Relaxed structures from a DFT study of a vacancy of Al next to a vacancy of O in Al2O3 (R-3c)

They can include metastable forms and reference structures, such as a clean host or a free molecule. Learned potentials proposed many of the starting structures, and made any amorphous part.

A periodic cell (Al75O113, net moment 1 μB), relaxed in DD-r2SCAN (32.2% exact exchange):
188
Lattice="4.7188 10.8976 -4.2966 7.0782 -9.5354 -4.2966 -11.797 -1.3622 -4.2966" pbc="T T T"
O -0.729 -1.465 -11.814
O 1.648 0.117 -11.817
O -0.902 1.363 -11.81
Al 0.011 -0.004 -10.978
Al 0 -2.724 -10.522
Al -2.357 1.361 -10.486
Al 2.362 1.363 -10.507
O 3.126 -2.756 -9.784
O -1.7 -5.339 -9.688
O -3.818 -4.081 -9.665
O 0.817 -4.095 -9.74
O -1.649 -2.839 -9.664
O -4.003 -1.255 -9.665
O 0.728 -1.248 -9.669
O 5.453 -1.234 -9.68
O -1.441 -0.002 -9.661
O 3.282 0.019 -9.673
O -4.007 1.251 -9.676
O 0.731 1.255 -9.665
O 5.447 1.265 -9.673
O -1.634 2.835 -9.671
O 3.094 2.857 -9.69
O -3.806 4.086 -9.688
O 0.91 4.081 -9.666
O -1.637 5.341 -9.675
Al -0.077 -5.384 -8.998
Al 2.42 -1.431 -8.91
Al -4.718 -5.45 -8.827
Al -2.364 -1.362 -8.838
Al 7.073 -1.378 -8.827
Al -4.723 2.74 -8.83
Al -0.013 2.72 -8.823
Al 4.72 2.722 -8.838
Al -2.37 6.806 -8.828
Al -4.715 -8.168 -8.36
Al -2.377 -4.076 -8.373
Al -4.718 0.007 -8.356
Al 0.01 -0.012 -8.362
Al 4.716 -0.005 -8.36
Al 9.44 -0.006 -8.351
Al -2.377 4.098 -8.338
Al 2.336 4.083 -8.34
Al -4.72 8.153 -8.343
O -3.268 2.692 -7.567
O -7.842 5.562 -7.557
O -3.058 8.097 -7.571
O -0.9 -9.508 -7.521
O -3.069 -8.274 -7.525
O -5.428 -6.701 -7.51
O -0.622 -6.628 -7.512
O -3.251 -5.445 -7.516
O -5.432 -4.195 -7.511
O -0.645 -4.239 -7.529
O 4.091 -4.231 -7.464
O -3.074 -2.623 -7.509
O 6.361 -2.608 -7.519
O 1.548 -2.447 -7.512
O -5.629 -1.356 -7.515
O -0.915 -1.375 -7.515
O 3.798 -1.36 -7.523
O 8.516 -1.355 -7.519
O -3.079 -0.117 -7.523
O 1.629 -0.144 -7.506
O 6.35 -0.102 -7.521
O -5.452 1.467 -7.516
O -0.717 1.462 -7.518
O 3.989 1.478 -7.526
O 8.724 1.469 -7.506
O 1.446 2.716 -7.522
O 6.158 2.732 -7.532
O -5.446 3.967 -7.534
O -0.724 3.971 -7.521
O 4.001 3.986 -7.549
O 8.725 3.977 -7.514
O -3.077 5.567 -7.534
O 1.63 5.562 -7.51
O -5.649 6.808 -7.529
O -0.904 6.817 -7.523
Al -7.069 -6.806 -6.673
Al -2.377 -6.817 -6.684
Al 4.695 -2.757 -6.729
Al -4.722 -2.725 -6.679
Al 9.413 -2.721 -6.709
Al -7.081 1.366 -6.685
Al -2.36 1.372 -6.688
Al 2.352 1.368 -6.68
Al 7.08 1.359 -6.681
Al -0.014 5.447 -6.671
Al 4.714 5.451 -6.674
Al -2.367 9.537 -6.693
Al -0.059 -2.735 -6.645
Al 2.51 -6.98 -6.544
Al -4.719 5.446 -6.48
Al 2.361 -9.598 -6.202
Al -4.724 -5.446 -6.2
Al 4.754 -5.411 -6.238
Al -7.076 -1.358 -6.201
Al -2.368 -1.35 -6.21
Al 7.057 -1.366 -6.208
Al 2.391 -1.328 -6.169
Al -9.463 2.712 -6.228
Al -4.708 2.727 -6.232
Al -0.028 2.729 -6.188
Al 4.715 2.724 -6.207
Al -2.358 6.812 -6.229
Al 2.352 6.81 -6.189
Al 7.081 6.814 -6.207
Al -0.128 -5.454 -6.113
O 0.757 -4.017 -5.457
O -3.99 4.118 -5.455
O 0.939 -6.779 -5.44
O 5.627 -6.815 -5.365
O 3.071 -5.595 -5.4
O 7.803 -5.564 -5.36
O -8.715 -3.972 -5.39
O -3.998 -3.975 -5.366
O -6.159 -2.721 -5.376
O -1.446 -2.742 -5.372
O 3.258 -2.726 -5.384
O -8.713 -1.462 -5.381
O -3.992 -1.475 -5.369
O 0.72 -1.488 -5.351
O 5.43 -1.468 -5.372
O -6.349 0.129 -5.362
O -1.631 0.103 -5.372
O 3.091 0.129 -5.362
O -3.805 1.342 -5.388
O -8.513 1.387 -5.36
O 0.915 1.361 -5.371
O 5.629 1.365 -5.375
O -1.656 2.621 -5.363
O 3.081 2.622 -5.375
O 0.725 4.191 -5.377
O 5.439 4.194 -5.387
O 3.274 5.444 -5.384
O -1.442 5.454 -5.374
O 0.724 6.698 -5.368
O 5.438 6.699 -5.391
O 3.088 8.285 -5.379
O 0.922 9.517 -5.367
O 3.092 -8.131 -5.312
O -1.694 -5.551 -5.349
O 5.456 -3.97 -5.332
O -6.339 2.651 -5.329
Al 2.375 -4.096 -4.554
Al 4.752 -8.185 -4.508
Al -2.391 -4.071 -4.5
Al -9.423 0 -4.538
Al -4.702 0.005 -4.541
Al -0.001 0.005 -4.53
Al 4.73 0.001 -4.527
Al 2.354 4.095 -4.542
Al -2.511 4.185 -4.524
Al 4.731 8.169 -4.53
Al -4.73 -2.722 -4.06
Al 4.731 -2.725 -4.074
Al -7.053 1.387 -4.058
Al -2.349 1.384 -4.083
Al 2.362 1.365 -4.054
Al -0.034 5.423 -4.057
Al 4.733 5.46 -4.051
Al 2.374 -6.803 -4
Al 0.001 -2.707 -4.032
O 1.627 -5.337 -3.242
O -0.908 -4.088 -3.243
O 3.802 -4.095 -3.241
O -3.084 -2.829 -3.222
O 1.636 -2.843 -3.239
O -0.725 -1.252 -3.219
O 3.999 -1.252 -3.229
O -5.438 -1.237 -3.226
O -3.269 0.005 -3.217
O 1.449 -0.003 -3.227
O -0.721 1.241 -3.221
O -5.417 1.282 -3.209
O 3.999 1.257 -3.217
O -3.105 2.81 -3.212
O 1.644 2.827 -3.218
O -0.879 4.054 -3.21
O 3.805 4.094 -3.216
O 1.623 5.331 -3.234
Al -2.352 -1.36 -2.38
Al 2.367 -1.362 -2.384
Al -0.004 2.714 -2.388
Al 0.007 0 -1.906
O 0.916 -1.362 -1.082
O -1.63 -0.113 -1.069
O 0.73 1.473 -1.073

A periodic cell (Al75O113, charge -1), relaxed in DD-r2SCAN (32.2% exact exchange):
188
Lattice="4.7188 10.8976 -4.2966 7.0782 -9.5354 -4.2966 -11.797 -1.3622 -4.2966" pbc="T T T"
O -0.733 -1.465 -11.816
O 1.646 0.115 -11.817
O -0.903 1.361 -11.811
Al 0.009 -0.007 -10.966
Al 0 -2.72 -10.522
Al 2.365 1.339 -10.486
Al -2.357 1.361 -10.486
O 0.808 -4.106 -9.77
O 3.128 -2.767 -9.799
O -1.697 -5.342 -9.688
O -3.814 -4.082 -9.665
O -1.649 -2.84 -9.665
O -4.001 -1.255 -9.668
O 0.715 -1.247 -9.672
O 5.458 -1.239 -9.688
O -1.445 0.005 -9.664
O 3.277 -0.007 -9.665
O -4.009 1.252 -9.68
O 0.724 1.263 -9.672
O 5.445 1.265 -9.676
O -1.635 2.837 -9.671
O 3.093 2.852 -9.686
O -3.806 4.085 -9.689
O 0.909 4.082 -9.666
O -1.635 5.341 -9.677
Al -0.071 -5.379 -8.994
Al -4.714 -5.449 -8.825
Al 2.361 -1.545 -8.815
Al -2.356 -1.354 -8.834
Al 7.067 -1.376 -8.825
Al -4.724 2.739 -8.832
Al -0.011 2.72 -8.819
Al 4.721 2.722 -8.838
Al -2.37 6.805 -8.83
Al -4.712 -8.172 -8.357
Al -2.366 -4.075 -8.368
Al -4.721 0.001 -8.359
Al 4.688 -0.013 -8.365
Al 9.438 -0.007 -8.353
Al 0.038 -0.012 -8.346
Al -2.377 4.095 -8.34
Al 2.336 4.089 -8.34
Al -4.721 8.152 -8.34
O -3.269 2.688 -7.569
O 4.003 3.992 -7.551
O -7.848 5.562 -7.565
O -3.056 8.093 -7.578
O -0.9 -9.512 -7.518
O -3.067 -8.278 -7.524
O -5.424 -6.704 -7.507
O -0.623 -6.634 -7.508
O -3.247 -5.447 -7.516
O -5.43 -4.196 -7.509
O -0.635 -4.246 -7.535
O 4.122 -4.242 -7.464
O -3.075 -2.625 -7.514
O 6.361 -2.609 -7.516
O 1.606 -2.491 -7.471
O -5.63 -1.357 -7.516
O -0.925 -1.363 -7.52
O 3.817 -1.357 -7.519
O 8.515 -1.355 -7.519
O -3.085 -0.117 -7.525
O 6.346 -0.101 -7.527
O 1.636 -0.048 -7.502
O -5.455 1.464 -7.517
O -0.72 1.47 -7.517
O 3.999 1.491 -7.526
O 8.722 1.469 -7.51
O 1.443 2.738 -7.515
O 6.163 2.736 -7.534
O -5.445 3.962 -7.54
O -0.728 3.976 -7.52
O 8.726 3.977 -7.515
O -3.076 5.563 -7.54
O 1.628 5.567 -7.511
O -5.653 6.807 -7.536
O -0.903 6.816 -7.526
Al -7.068 -6.805 -6.673
Al -2.372 -6.825 -6.683
Al 4.676 -2.756 -6.727
Al -4.718 -2.722 -6.682
Al 0.058 -2.716 -6.729
Al 9.414 -2.721 -6.706
Al -7.082 1.362 -6.684
Al -2.36 1.365 -6.69
Al 2.353 1.373 -6.682
Al 7.076 1.355 -6.685
Al -0.014 5.449 -6.67
Al 4.715 5.456 -6.678
Al -2.376 9.529 -6.683
Al 2.51 -6.977 -6.545
Al -4.72 5.444 -6.479
Al 2.357 -9.599 -6.205
Al -4.721 -5.445 -6.201
Al 4.766 -5.411 -6.239
Al -7.077 -1.362 -6.207
Al -2.34 -1.369 -6.213
Al 2.337 -1.361 -6.237
Al 7.055 -1.367 -6.209
Al -9.46 2.711 -6.226
Al -4.709 2.723 -6.235
Al -0.028 2.731 -6.186
Al 4.715 2.723 -6.212
Al -2.362 6.813 -6.229
Al 2.352 6.811 -6.195
Al 7.08 6.814 -6.216
Al -0.128 -5.435 -6.111
O -3.991 4.111 -5.457
O 0.939 -6.776 -5.443
O 5.63 -6.817 -5.363
O 3.076 -5.595 -5.401
O 7.808 -5.566 -5.356
O -8.716 -3.974 -5.391
O -3.996 -3.976 -5.367
O 0.744 -4.023 -5.414
O -1.436 -2.75 -5.385
O -6.156 -2.721 -5.377
O 3.28 -2.72 -5.363
O -8.713 -1.463 -5.379
O -3.985 -1.478 -5.372
O 5.44 -1.468 -5.365
O -6.349 0.126 -5.364
O -1.633 0.106 -5.372
O 3.079 0.118 -5.366
O -3.807 1.34 -5.389
O -8.512 1.384 -5.358
O 0.908 1.379 -5.351
O 5.628 1.363 -5.377
O -1.659 2.623 -5.362
O 3.084 2.625 -5.374
O 0.724 4.195 -5.375
O 5.437 4.193 -5.388
O 3.272 5.442 -5.385
O -1.44 5.453 -5.376
O 0.725 6.7 -5.368
O 5.438 6.698 -5.391
O 3.085 8.285 -5.379
O 0.92 9.518 -5.368
O 3.093 -8.131 -5.315
O -1.695 -5.555 -5.349
O 5.465 -3.977 -5.327
O 0.711 -1.471 -5.331
O -6.339 2.649 -5.327
Al 2.376 -4.084 -4.566
Al 4.752 -8.185 -4.508
Al -2.382 -4.062 -4.509
Al -9.424 -0.003 -4.529
Al -4.699 -0.001 -4.545
Al 0.001 0.004 -4.529
Al 4.713 -0.007 -4.541
Al 2.353 4.093 -4.54
Al -2.512 4.184 -4.526
Al 4.729 8.169 -4.531
Al -4.73 -2.723 -4.063
Al 0.001 -2.711 -4.071
Al 4.727 -2.725 -4.079
Al -7.054 1.385 -4.054
Al -2.348 1.383 -4.085
Al 2.361 1.356 -4.063
Al -0.036 5.423 -4.053
Al 4.732 5.46 -4.052
Al 2.375 -6.797 -4.003
O 1.631 -5.339 -3.236
O -0.913 -4.085 -3.238
O 3.805 -4.098 -3.237
O -3.086 -2.827 -3.224
O 1.635 -2.844 -3.236
O -0.727 -1.256 -3.217
O 4.001 -1.251 -3.222
O -5.44 -1.238 -3.228
O -3.27 0.003 -3.218
O 1.447 0.001 -3.216
O -0.724 1.239 -3.216
O -5.416 1.282 -3.21
O 3.997 1.256 -3.22
O -3.103 2.806 -3.213
O 1.651 2.825 -3.214
O -0.863 4.044 -3.209
O 3.808 4.094 -3.214
O 1.624 5.331 -3.233
Al -2.35 -1.361 -2.384
Al 2.363 -1.365 -2.388
Al 0.004 2.707 -2.386
Al 0.006 -0.005 -1.909
O 0.915 -1.363 -1.08
O -1.632 -0.114 -1.069
O 0.73 1.47 -1.07

A periodic cell (Al75O113, charge +1, net moment 2 μB), relaxed in r2SCAN:
188
Lattice="4.7594 10.9914 -4.332 7.1392 -9.6175 -4.332 -11.8986 -1.3739 -4.332" pbc="T T T"
O -0.729 -1.487 -11.896
O 1.651 0.112 -11.896
O -0.921 1.374 -11.896
Al -0.002 -0.001 -11.073
Al -0.005 -2.747 -10.589
Al -2.388 1.372 -10.598
Al 2.384 1.37 -10.593
O -1.648 -5.387 -9.752
O -3.838 -4.126 -9.751
O -4.039 -1.262 -9.753
O 5.491 1.26 -9.754
O -3.847 4.119 -9.751
O -1.661 5.387 -9.758
O 0.922 -4.122 -9.748
O -1.651 -2.855 -9.737
O 3.11 -2.864 -9.749
O 0.727 -1.255 -9.724
O 5.488 -1.268 -9.745
O -1.456 0.012 -9.725
O 3.293 0 -9.725
O -4.041 1.262 -9.748
O 0.734 1.261 -9.723
O 3.101 2.849 -9.717
O -1.658 2.853 -9.741
O 0.928 4.115 -9.735
Al -0.007 2.746 -8.965
Al -4.759 -5.502 -8.907
Al 0.001 -5.497 -8.91
Al -2.391 -1.369 -8.913
Al 2.382 -1.393 -8.919
Al 7.147 -1.376 -8.903
Al -4.768 2.746 -8.91
Al 4.778 2.751 -8.917
Al -2.387 6.875 -8.91
Al -2.41 4.142 -8.454
Al -4.756 -8.257 -8.423
Al -2.386 -4.127 -8.431
Al 2.379 -4.127 -8.426
Al -4.764 -0.001 -8.426
Al -0.008 0.003 -8.407
Al 4.785 -0.019 -8.448
Al 9.529 0.009 -8.418
Al 2.381 4.124 -8.416
Al -4.768 8.251 -8.425
O -0.922 -9.614 -7.567
O -3.107 -8.355 -7.567
O -5.479 -6.76 -7.573
O -0.729 -6.765 -7.579
O -3.299 -5.499 -7.579
O 1.455 -5.495 -7.582
O -5.486 -4.236 -7.585
O -0.735 -4.243 -7.586
O 4.024 -4.226 -7.58
O -3.111 -2.642 -7.584
O 1.648 -2.626 -7.603
O 6.405 -2.633 -7.582
O -5.67 -1.38 -7.582
O 3.826 -1.355 -7.571
O 8.597 -1.377 -7.581
O -3.115 -0.113 -7.603
O 6.413 -0.113 -7.584
O -5.478 1.488 -7.577
O 4.087 1.479 -7.6
O 8.792 1.484 -7.574
O -3.297 2.758 -7.584
O 6.222 2.753 -7.58
O -5.494 4.009 -7.583
O 4.018 3.99 -7.559
O 8.79 4.01 -7.575
O -0.742 4.07 -7.633
O -7.872 5.602 -7.576
O -3.117 5.61 -7.586
O 1.646 5.596 -7.576
O -5.685 6.874 -7.577
O -0.932 6.885 -7.585
O -3.115 8.132 -7.573
O -0.924 -1.36 -7.549
O 1.612 -0.071 -7.494
O -0.716 1.496 -7.513
O 1.428 2.714 -7.512
Al -7.141 -6.867 -6.758
Al -0.017 -2.769 -6.766
Al -2.411 1.374 -6.754
Al 2.507 1.374 -6.832
Al -2.376 9.616 -6.752
Al -2.379 -6.871 -6.741
Al 2.393 -6.867 -6.744
Al -4.765 -2.758 -6.742
Al 4.759 -2.75 -6.737
Al 9.516 -2.753 -6.747
Al -7.115 1.385 -6.717
Al 7.142 1.372 -6.747
Al -4.767 5.499 -6.746
Al 4.755 5.499 -6.74
Al -0.002 5.56 -6.744
Al -0.14 2.923 -6.387
Al 2.382 -9.611 -6.252
Al -4.762 -5.495 -6.259
Al -0.004 -5.507 -6.266
Al -2.398 -1.422 -6.265
Al 2.398 -1.37 -6.259
Al 7.14 -1.375 -6.259
Al -9.513 2.747 -6.252
Al -4.757 2.763 -6.264
Al 4.775 2.755 -6.254
Al -2.389 6.87 -6.261
Al 2.388 6.865 -6.253
Al 7.128 6.872 -6.255
Al 4.759 -5.494 -6.244
Al -7.122 -1.376 -6.232
O 3.109 -8.127 -5.412
O 0.92 -6.864 -5.414
O 5.676 -6.842 -5.378
O -1.648 -5.615 -5.409
O 3.104 -5.6 -5.413
O 7.878 -5.604 -5.421
O -8.789 -4.014 -5.415
O -4.03 -4.019 -5.413
O 0.737 -4.007 -5.416
O 5.488 -4.003 -5.412
O -6.214 -2.754 -5.415
O -1.463 -2.758 -5.414
O 3.306 -2.742 -5.416
O 0.794 -1.665 -5.421
O -8.758 -1.487 -5.38
O -4.04 -1.496 -5.416
O 5.48 -1.476 -5.423
O -6.395 0.116 -5.401
O -1.845 0.114 -5.416
O 3.024 0.154 -5.399
O -8.595 1.368 -5.421
O -3.827 1.368 -5.414
O 5.66 1.373 -5.413
O -6.403 2.638 -5.415
O -1.631 2.641 -5.418
O 3.007 2.565 -5.423
O -4.027 4.231 -5.415
O 0.705 4.207 -5.425
O 5.473 4.222 -5.406
O -1.46 5.492 -5.423
O 3.288 5.472 -5.414
O 0.728 6.746 -5.412
O 5.478 6.75 -5.412
O 3.097 8.336 -5.387
O 0.912 9.615 -5.408
Al 4.775 -8.251 -4.588
Al -2.377 -4.123 -4.568
Al 2.378 -4.113 -4.562
Al -9.532 -0.007 -4.579
Al -4.744 -0.001 -4.558
Al 4.774 -0.012 -4.559
Al -2.386 4.119 -4.552
Al 2.357 4.098 -4.575
Al 4.765 8.259 -4.583
Al 2.391 -6.866 -4.091
Al -4.758 -2.745 -4.093
Al -0.027 -2.687 -4.058
Al 4.761 -2.75 -4.087
Al -7.136 1.365 -4.08
Al -0.014 5.496 -4.08
Al 4.744 5.496 -4.088
Al -2.286 1.349 -4.035
Al 2.459 1.309 -3.93
O 3.834 -4.121 -3.253
O 4.041 -1.258 -3.253
O 1.63 2.817 -3.297
O -3.101 2.86 -3.252
O 3.829 4.097 -3.258
O 1.645 5.364 -3.256
O 1.644 -5.39 -3.247
O -0.927 -4.128 -3.248
O -3.124 -2.873 -3.237
O 1.647 -2.867 -3.243
O -5.487 -1.263 -3.249
O -0.781 -1.336 -3.155
O -3.307 0.001 -3.239
O 1.546 0.007 -3.177
O -5.484 1.268 -3.245
O -0.742 1.333 -3.181
O 4.093 1.263 -3.225
O -0.926 4.138 -3.239
Al -2.41 -1.375 -2.378
Al 2.381 -1.381 -2.394
Al -0.008 2.752 -2.387
Al 0.01 0.019 -2.1
O 0.922 -1.37 -1.089
O -1.653 -0.116 -1.081
O 0.731 1.493 -1.076

A periodic cell (Al75O113, net moment 1 μB), relaxed in r2SCAN:
188
Lattice="4.7594 10.9914 -4.332 7.1392 -9.6175 -4.332 -11.8986 -1.3739 -4.332" pbc="T T T"
O -0.737 -1.479 -11.911
O 1.659 0.117 -11.914
O -0.913 1.375 -11.908
Al 0.009 -0.006 -11.064
Al 0 -2.744 -10.605
Al -2.378 1.371 -10.569
Al 2.385 1.358 -10.578
O 3.158 -2.791 -9.869
O -1.714 -5.387 -9.768
O 0.825 -4.138 -9.836
O 5.503 -1.247 -9.764
O -4.042 1.264 -9.755
O 5.491 1.276 -9.754
O -1.651 2.86 -9.751
O 3.118 2.877 -9.766
O -3.84 4.121 -9.767
O -1.651 5.387 -9.756
O -3.85 -4.116 -9.745
O -1.663 -2.866 -9.743
O -4.034 -1.262 -9.745
O 0.728 -1.262 -9.745
O -1.455 0.001 -9.742
O 3.305 -0.002 -9.745
O 0.733 1.269 -9.749
O 0.915 4.116 -9.747
Al -0.077 -5.428 -9.067
Al -4.757 -5.494 -8.9
Al 2.409 -1.512 -8.927
Al -2.378 -1.37 -8.909
Al 7.129 -1.381 -8.902
Al -0.012 2.742 -8.899
Al 4.757 2.745 -8.911
Al -4.766 2.764 -8.904
Al -2.391 6.865 -8.905
Al -4.753 -8.242 -8.421
Al -2.391 -4.111 -8.435
Al -4.761 0.004 -8.423
Al 0.024 -0.013 -8.422
Al 4.741 -0.005 -8.433
Al 9.522 -0.006 -8.418
Al -2.397 4.132 -8.407
Al 2.356 4.121 -8.407
Al -4.762 8.224 -8.407
O -0.911 -9.594 -7.581
O -3.096 -8.347 -7.588
O -5.477 -6.759 -7.575
O -0.631 -6.69 -7.57
O -3.28 -5.495 -7.58
O -0.642 -4.28 -7.596
O -5.479 -4.232 -7.574
O -3.1 -2.647 -7.574
O 6.412 -2.629 -7.578
O -5.68 -1.369 -7.578
O -0.924 -1.382 -7.58
O 3.847 -1.364 -7.579
O 8.588 -1.368 -7.58
O -3.107 -0.119 -7.585
O 1.647 -0.089 -7.567
O 6.404 -0.102 -7.586
O -5.501 1.479 -7.576
O -0.726 1.479 -7.58
O 4.029 1.499 -7.587
O 8.797 1.482 -7.57
O -3.297 2.717 -7.622
O 1.456 2.75 -7.579
O 6.212 2.757 -7.594
O -5.49 4 -7.593
O -0.733 4.007 -7.582
O 4.036 4.023 -7.611
O 8.797 4.014 -7.582
O -7.91 5.609 -7.62
O -3.104 5.61 -7.597
O 1.643 5.612 -7.572
O -5.699 6.867 -7.592
O -0.913 6.874 -7.587
O -3.084 8.163 -7.638
O 4.17 -4.248 -7.545
O 1.621 -2.507 -7.543
Al 0.024 -2.75 -6.756
Al 9.497 -2.745 -6.764
Al -7.131 -6.865 -6.729
Al -2.396 -6.881 -6.74
Al -4.76 -2.745 -6.737
Al 4.747 -2.728 -6.747
Al -7.146 1.374 -6.743
Al -2.38 1.374 -6.749
Al 2.376 1.381 -6.737
Al 7.138 1.371 -6.739
Al -0.014 5.495 -6.735
Al 4.754 5.502 -6.733
Al -2.394 9.614 -6.746
Al 2.52 -7.042 -6.604
Al -4.758 5.498 -6.542
Al 2.377 -9.682 -6.252
Al 4.79 -5.477 -6.258
Al -7.139 -1.371 -6.251
Al -2.368 -1.377 -6.26
Al 2.378 -1.36 -6.257
Al 7.13 -1.37 -6.256
Al -9.545 2.735 -6.277
Al -4.755 2.747 -6.281
Al 4.754 2.748 -6.257
Al -2.381 6.875 -6.28
Al 7.14 6.873 -6.257
Al -4.763 -5.493 -6.248
Al -0.13 -5.491 -6.161
Al -0.022 2.75 -6.243
Al 2.372 6.871 -6.243
O 0.948 -6.835 -5.484
O 3.095 -5.627 -5.464
O 0.759 -4.056 -5.48
O -4.022 4.154 -5.49
O 3.119 -8.195 -5.361
O 5.673 -6.876 -5.41
O -1.71 -5.602 -5.393
O 7.862 -5.61 -5.411
O -8.792 -4.007 -5.435
O -4.031 -4.01 -5.412
O 5.499 -4.009 -5.383
O -1.445 -2.771 -5.427
O -6.211 -2.744 -5.422
O 3.307 -2.749 -5.419
O -8.79 -1.475 -5.424
O -4.021 -1.489 -5.415
O 0.724 -1.491 -5.384
O 5.488 -1.48 -5.411
O -6.406 0.13 -5.408
O -1.646 0.106 -5.416
O 3.109 0.12 -5.409
O -8.589 1.398 -5.404
O -3.838 1.356 -5.429
O 0.918 1.382 -5.405
O 5.677 1.376 -5.419
O -1.668 2.643 -5.407
O 3.107 2.645 -5.417
O -6.393 2.676 -5.368
O 0.725 4.23 -5.417
O 5.484 4.231 -5.43
O -1.456 5.499 -5.42
O 3.299 5.491 -5.428
O 0.727 6.759 -5.412
O 5.484 6.756 -5.433
O 3.112 8.357 -5.422
O 0.929 9.602 -5.411
Al 2.39 -4.119 -4.592
Al -9.507 -0.002 -4.572
Al -4.744 -0.001 -4.585
Al 0 0.005 -4.569
Al 4.759 0.001 -4.571
Al 2.373 4.131 -4.582
Al -2.501 4.182 -4.598
Al 4.77 8.239 -4.57
Al 4.789 -8.26 -4.543
Al -2.405 -4.1 -4.547
Al -4.771 -2.746 -4.093
Al -0.003 -2.73 -4.087
Al 4.765 -2.749 -4.092
Al -7.117 1.397 -4.087
Al -2.374 1.387 -4.114
Al 2.377 1.373 -4.09
Al -0.028 5.487 -4.098
Al 4.773 5.506 -4.081
Al 2.389 -6.861 -4.03
O 1.644 -5.383 -3.267
O -0.918 -4.121 -3.267
O 3.835 -4.134 -3.266
O -3.111 -2.852 -3.25
O 1.648 -2.867 -3.266
O 4.032 -1.262 -3.251
O -5.487 -1.248 -3.254
O 1.633 5.379 -3.26
O -0.734 -1.26 -3.246
O -3.3 0.005 -3.243
O 1.456 0.002 -3.246
O -5.466 1.291 -3.238
O -0.735 1.261 -3.246
O 4.028 1.267 -3.246
O -3.134 2.848 -3.242
O 1.649 2.856 -3.245
O -0.916 4.112 -3.242
O 3.836 4.129 -3.241
Al -2.372 -1.372 -2.403
Al 2.382 -1.374 -2.406
Al -0.006 2.736 -2.405
Al 0.005 -0.002 -1.92
O 0.922 -1.374 -1.09
O -1.646 -0.113 -1.077
O 0.732 1.488 -1.08
